Relaxed point defects in LiZr15ScHf4O39 (P1)

Each is one defect in a periodic cell, named by the atoms that it adds and removes. Nearby atoms may have rearranged, and its site needn't be the most stable one. Unless it was free, the lattice is the bulk crystal's, which may come from another functional.

One Zr vacancy (Hf12Li3O117Sc3Zr44), relaxed in r2SCAN:
179
Lattice="10.4116 -6.7947 0.0011 22.0639 -0.009 0.0048 12.6848 -8.7666 14.1267" pbc="T T T"
O 28.401 -5.634 0.343
O 13.745 -5.527 0.269
O 21.045 -5.499 0.265
O 16.683 -6.271 0.468
O 23.933 -6.292 0.481
O 31.404 -6.256 0.478
O 11.63 -3.853 0.743
O 18.964 -3.904 0.734
O 26.286 -3.795 0.698
O 15.564 -2.849 0.813
O 22.933 -2.737 0.85
O 8.152 -2.771 0.886
Sc 13.779 -3.715 1.1
Sc 6.187 -3.782 1.231
Sc 21.041 -3.588 1.174
Zr 17.011 -4.255 1.294
Zr 24.433 -4.317 1.332
Zr 9.667 -4.208 1.314
Li 25.577 -7.199 1.399
Zr 29.655 -6.891 1.384
Zr 22.123 -6.801 1.376
Zr 18.15 -7.571 1.55
Zr 14.811 -6.989 1.487
Zr 32.931 -7.557 1.56
Li 12.36 -5.389 1.894
Li 19.655 -5.398 1.864
O 20.627 -1.627 1.944
O 5.852 -1.618 2.025
O 12.85 -7.254 2.136
O 20.152 -7.242 2.115
O 22.481 -4.929 2.348
O 15.181 -5.101 2.376
O 7.856 -4.998 2.352
O 10.697 -5.672 2.558
O 18.013 -5.705 2.594
O 25.44 -5.633 2.555
O 10.103 -3.188 3.043
O 17.397 -3.179 3.044
O 24.79 -3.167 3.037
O 13.028 -3.821 3.186
O 27.704 -3.951 3.326
O 20.273 -3.947 3.253
O 25.547 -8.303 3.385
O 22.349 -7.437 3.436
O 29.19 -7.345 3.423
O 18.302 -8.355 3.546
O 32.946 -8.31 3.547
Zr 20.281 -8.218 4.035
Zr 31.005 -8.774 4.115
Zr 12.925 -8.232 4.084
Zr 16.344 -8.781 4.154
Zr 27.429 -8.302 4.161
Zr 25.783 -4.664 4.228
Zr 23.787 -8.748 4.257
Zr 11.048 -4.614 4.337
Zr 18.423 -4.634 4.331
Zr 29.181 -5.157 4.353
Zr 14.53 -5.112 4.362
Zr 21.897 -5.095 4.372
O 12.614 -6.054 4.716
O 20.002 -6.113 4.727
O 27.253 -6.173 4.755
O 9.145 -5.11 4.883
O 16.509 -5.065 4.932
O 23.868 -5.078 4.922
O 14.469 -9.397 5.149
O 21.824 -9.461 5.177
O 29.141 -9.458 5.174
O 6.927 -3.413 5.437
O 21.618 -3.366 5.37
O 24.718 -10.184 5.467
O 31.433 -7.713 5.844
O 16.804 -7.687 5.863
O 24.166 -7.699 5.933
O 19.678 -8.376 6.119
O 34.36 -8.363 6.139
O 26.986 -8.42 6.16
O 14.569 -6.022 6.345
O 21.942 -6.015 6.329
O 29.256 -6.039 6.321
O 11.105 -4.957 6.526
O 18.492 -4.962 6.521
O 25.837 -4.937 6.549
Zr 9.185 -5.935 6.886
Zr 16.564 -5.94 6.905
Zr 23.931 -5.9 6.916
Zr 12.657 -6.391 6.98
Zr 20.019 -6.41 6.976
Zr 27.342 -6.393 6.999
Zr 17.781 -9.12 7.138
Zr 32.483 -9.111 7.138
Zr 21.205 -9.606 7.244
Zr 35.928 -9.605 7.221
Zr 25.137 -9.138 7.23
Zr 28.581 -9.62 7.268
O 19.293 -10.593 7.587
O 26.66 -10.599 7.627
O 33.992 -10.578 7.586
O 23.21 -9.565 7.768
O 30.579 -9.562 7.758
O 15.857 -9.524 7.758
O 10.711 -7.153 7.983
O 25.468 -7.151 8.028
O 18.108 -7.142 8
O 13.628 -7.834 8.246
O 21.007 -7.835 8.238
O 28.339 -7.846 8.246
O 23.493 -12.154 8.71
O 30.873 -12.152 8.701
O 38.216 -12.149 8.701
O 15.951 -6.079 8.96
O 23.317 -6.059 8.959
O 30.652 -6.076 8.954
O 21.263 -10.463 9.207
O 28.643 -10.479 9.212
O 35.98 -10.473 9.189
O 17.832 -9.416 9.366
O 25.175 -9.428 9.396
O 32.542 -9.42 9.377
Hf 15.915 -10.37 9.72
Hf 23.26 -10.393 9.738
Hf 30.64 -10.392 9.74
Hf 19.335 -10.894 9.804
Hf 26.712 -10.908 9.836
Hf 34.061 -10.887 9.805
Hf 14.078 -6.787 9.959
Hf 21.433 -6.785 9.959
Hf 28.775 -6.793 9.971
Hf 17.512 -7.282 10.054
Hf 24.868 -7.292 10.078
Hf 32.193 -7.31 10.061
O 15.592 -8.257 10.391
O 22.937 -8.266 10.383
O 30.289 -8.271 10.391
O 12.139 -7.216 10.548
O 19.516 -7.228 10.544
O 26.858 -7.227 10.566
O 17.46 -11.609 10.787
O 24.814 -11.624 10.804
O 32.182 -11.621 10.807
O 20.334 -12.325 11.041
O 27.701 -12.317 11.06
O 35.043 -12.316 11.054
O 19.778 -9.845 11.509
O 27.117 -9.834 11.498
O 34.524 -9.824 11.488
O 22.686 -10.527 11.777
O 30.068 -10.532 11.779
O 37.384 -10.527 11.762
O 17.562 -8.121 12.011
O 24.89 -8.134 12.027
O 32.255 -8.143 12.048
O 24.536 -13.87 12.153
O 31.905 -13.886 12.155
O 39.25 -13.873 12.155
Zr 12.211 -8.062 12.494
Zr 19.566 -8.068 12.528
Zr 22.974 -8.558 12.611
Zr 15.646 -8.536 12.635
Zr 26.925 -8.091 12.57
Zr 30.279 -8.565 12.667
Zr 20.761 -11.281 12.782
Zr 35.531 -11.262 12.768
Zr 28.17 -11.216 12.819
Zr 24.244 -11.763 12.898
Zr 31.595 -11.778 12.898
Zr 38.94 -11.766 12.889
O 29.687 -12.757 13.193
O 37.006 -12.769 13.212
O 22.301 -12.731 13.239
O 18.874 -11.71 13.388
O 26.223 -11.61 13.386
O 33.588 -11.606 13.376
O 13.746 -9.252 13.619
O 21.093 -9.294 13.627
O 28.456 -9.259 13.558
O 16.608 -9.977 13.878
O 23.969 -9.986 13.924
O 31.235 -10.044 14.002
